Relaxed structures from a DFT study of these cases:
- solid Lu(C2H12B2N)3(thf) (C2H12B2N has SMILES [BH3-][N+]([BH3-])(C)C); molecular crystal, 4 formula units per primitive cell
- gaseous Lu(C2H12B2N)3(thf) (C2H12B2N has SMILES [BH3-][N+]([BH3-])(C)C); 4 formula units per primitive cell

They can include metastable forms, forms that only their symmetry keeps from distorting, and reference structures, such as a clean host or a free molecule. Many lattices were held, and may come from another functional.

The crystal (LuB6C10H44N3O), relaxed in rev-vdW-DF2 with the lattice free:
{"group": "P2_1/c", "cell": {"a": 10.414, "b": 10.729, "c": 19.015, "beta": 95.94}, "sites": [["B", "4e", 0.0114, 0.1451, 0.147], ["B", "4e", 0.122, 0.5066, 0.2819], ["B", "4e", 0.1395, 0.605, 0.9559], ["B", "4e", 0.2691, 0.7246, 0.5249], ["B", "4e", 0.3773, 0.6754, 0.8216], ["B", "4e", 0.4784, 0.6102, 0.3396], ["C", "4e", 0.0903, 0.0911, 0.2733], ["C", "4e", 0.0926, 0.5683, 0.6834], ["C", "4e", 0.148, 0.6142, 0.0885], ["C", "4e", 0.2089, 0.22, 0.9795], ["C", "4e", 0.2148, 0.0838, 0.0006], ["C", "4e", 0.3412, 0.5538, 0.0374], ["C", "4e", 0.3466, 0.244, 0.961], ["C", "4e", 0.3794, 0.124, 0.9239], ["C", "4e", 0.3838, 0.2012, 0.6795], ["C", "4e", 0.4753, 0.7187, 0.2219], ["H", "4e", 0.0327, 0.6495, 0.9578], ["H", "4e", 0.0405, 0.1753, 0.2891], ["H", "4e", 0.0425, 0.6041, 0.6338], ["H", "4e", 0.0443, 0.597, 0.4076], ["H", "4e", 0.0561, 0.7311, 0.3336], ["H", "4e", 0.0652, 0.6781, 0.0834], ["H", "4e", 0.0909, 0.0203, 0.3152], ["H", "4e", 0.0958, 0.6411, 0.7244], ["H", "4e", 0.1113, 0.518, 0.0871], ["H", "4e", 0.1149, 0.1851, 0.1338], ["H", "4e", 0.1212, 0.0358, 0.9945], ["H", "4e", 0.1289, 0.072, 0.7363], ["H", "4e", 0.1389, 0.0068, 0.444], ["H", "4e", 0.139, 0.2339, 0.9324], ["H", "4e", 0.1723, 0.0333, 0.8391], ["H", "4e", 0.1754, 0.6637, 0.4982], ["H", "4e", 0.1767, 0.6035, 0.2663], ["H", "4e", 0.1789, 0.2205, 0.5219], ["H", "4e", 0.1905, 0.1152, 0.265], ["H", "4e", 0.1919, 0.5422, 0.6745], ["H", "4e", 0.1934, 0.6538, 0.9071], ["H", "4e", 0.2071, 0.6317, 0.1389], ["H", "4e", 0.2615, 0.0693, 0.0547], ["H", "4e", 0.273, 0.7238, 0.7979], ["H", "4e", 0.3049, 0.2382, 0.1932], ["H", "4e", 0.3088, 0.6813, 0.5821], ["H", "4e", 0.31, 0.0433, 0.5428], ["H", "4e", 0.353, 0.1293, 0.8664], ["H", "4e", 0.3531, 0.1741, 0.4267], ["H", "4e", 0.3573, 0.7197, 0.4856], ["H", "4e", 0.3733, 0.1863, 0.6221], ["H", "4e", 0.3739, 0.5632, 0.3161], ["H", "4e", 0.3788, 0.1108, 0.7066], ["H", "4e", 0.3804, 0.5702, 0.7984], ["H", "4e", 0.383, 0.6712, 0.2069], ["H", "4e", 0.3863, 0.6748, 0.8867], ["H", "4e", 0.3941, 0.5617, 0.9905], ["H", "4e", 0.4049, 0.5811, 0.0849], ["H", "4e", 0.4134, 0.2422, 0.5093], ["H", "4e", 0.4356, 0.0378, 0.1705], ["H", "4e", 0.4453, 0.1596, 0.2931], ["H", "4e", 0.4749, 0.6908, 0.6947], ["H", "4e", 0.4772, 0.6311, 0.4035], ["H", "4e", 0.4805, 0.0947, 0.9349], ["Lu", "4e", 0.2446, 0.6548, 0.3883], ["N", "4e", 0.0216, 0.0421, 0.2064], ["N", "4e", 0.2257, 0.6356, 0.0282], ["N", "4e", 0.4895, 0.7386, 0.2997], ["O", "4e", 0.2976, 0.0258, 0.9511]]}

A free molecule (6 B, 10 C, 44 H, 1 Lu, 3 N and 1 O atoms), relaxed in rev-vdW-DF2:
65
pbc="F F F"
H -1.96 0.07 2.787
H -2.768 -0.957 1.557
H -2.458 1.524 -0.99
H -2.344 2.689 0.369
H -3.694 1.779 2.621
H -4.68 0.31 2.383
H -4.459 0.492 -0.072
H -4.737 2.188 0.414
H 1.647 5.01 -0.414
H 0.926 4.122 -1.799
H 2.693 4.4 -1.751
H 2.844 3.773 1.316
H 4.002 3.354 -0.002
H 3.283 2.06 1.001
H 1.966 -1.974 4.352
H 2.49 -0.481 3.51
H 3.484 -1.967 3.378
H 1.157 -3.866 3.051
H 2.664 -3.847 2.062
H 1.061 -3.735 1.266
H -0.444 -2.428 -4.52
H -1.17 -3.677 -3.442
H 0.441 -2.989 -3.067
H -2.426 -1.038 -4.255
H -2.989 -0.607 -2.61
H -3.155 -2.294 -3.186
H 1.473 1.863 -2.408
H 3.425 1.751 -1.831
H 0.145 3.444 0.942
H -0.381 -1.763 3.313
H 3.526 -1.672 0.831
H -1.971 -3.158 -1.007
H -0.09 0.038 -3.782
H 2.082 0.662 -0.891
H 0.923 1.618 1.139
H -0.139 2.087 -0.519
H 0.311 -0.146 2.33
H -0.39 -1.755 1.326
H 1.732 -1.74 -0.039
H 2.262 -0.127 1.062
H -0.143 -2.366 -0.76
H -1.791 -1.219 -0.533
H -0.821 0.448 -1.962
H 0.812 -0.731 -2.156
O -1.78 0.732 0.822
C -2.57 0.079 1.877
C -2.644 1.669 0.083
C -3.846 0.899 1.976
C -4.059 1.33 0.521
C 1.8 4.196 -1.14
C 3.096 3.037 0.535
C 2.457 -1.577 3.451
C 1.641 -3.451 2.153
C -0.552 -2.768 -3.479
C -2.522 -1.394 -3.218
N 1.971 2.907 -0.425
N 1.685 -1.97 2.246
N -1.183 -1.701 -2.663
B 2.256 1.746 -1.49
B 0.649 2.52 0.333
B 0.221 -1.377 2.331
B 2.365 -1.349 0.957
B -1.291 -2.16 -1.151
B -0.267 -0.412 -2.672
Lu 0.233 -0.098 -0.059
